Relaxed crystal structures

CuCrSnSe4 (Imma), relaxed in r2SCAN:
{"group": "Imma", "cell": {"a": 7.544, "b": 7.663, "c": 10.688}, "sites": [["Cu", "4e", 0, 0.25, 0.633], ["Cr", "4c", 0.25, 0.25, 0.25], ["Sn", "4a", 0, 0, 0], ["Se", "8h", 0, 0.0213, 0.2511], ["Se", "8i", 0.2474, 0.25, 0.4891]]}

CrSe (I4/mmm), relaxed in r2SCAN:
{"group": "I4/mmm", "cell": {"a": 3.825, "c": 12.557}, "sites": [["Cr", "4c", 0, 0.5, 0], ["Se", "4e", 0, 0, 0.1333]]}

CrSe (I4/mmm), relaxed in HSE06:
{"group": "I4/mmm", "cell": {"a": 3.894, "c": 13.421}, "sites": [["Cr", "4c", 0, 0.5, 0], ["Se", "4e", 0, 0, 0.1239]]}

CrSe (P4/nmm), relaxed in r2SCAN:
{"group": "P4/nmm", "origin": 1, "cell": {"a": 4.659, "c": 4.197}, "sites": [["Cr", "2a", 0, 0, 0], ["Se", "2c", 0, 0.5, 0.2193]]}

CrSnSe2 (I4/mmm), relaxed in r2SCAN:
{"group": "I4/mmm", "cell": {"a": 4.092, "c": 24.998}, "sites": [["Cr", "4c", 0, 0.5, 0], ["Se", "4e", 0, 0, 0.0643], ["Sn", "4e", 0, 0, 0.194], ["Se", "4e", 0, 0, 0.3075]]}

Cr3Se4 (R-3), relaxed in r2SCAN:
{"group": "R-3", "cell": {"a": 9.894, "c": 11.102}, "sites": [["Cr", "18f", 0.0174, 0.1857, 0.3842], ["Se", "18f", 0.3039, 0.2702, 0.4099], ["Se", "6c", 0, 0, 0.2308]]}
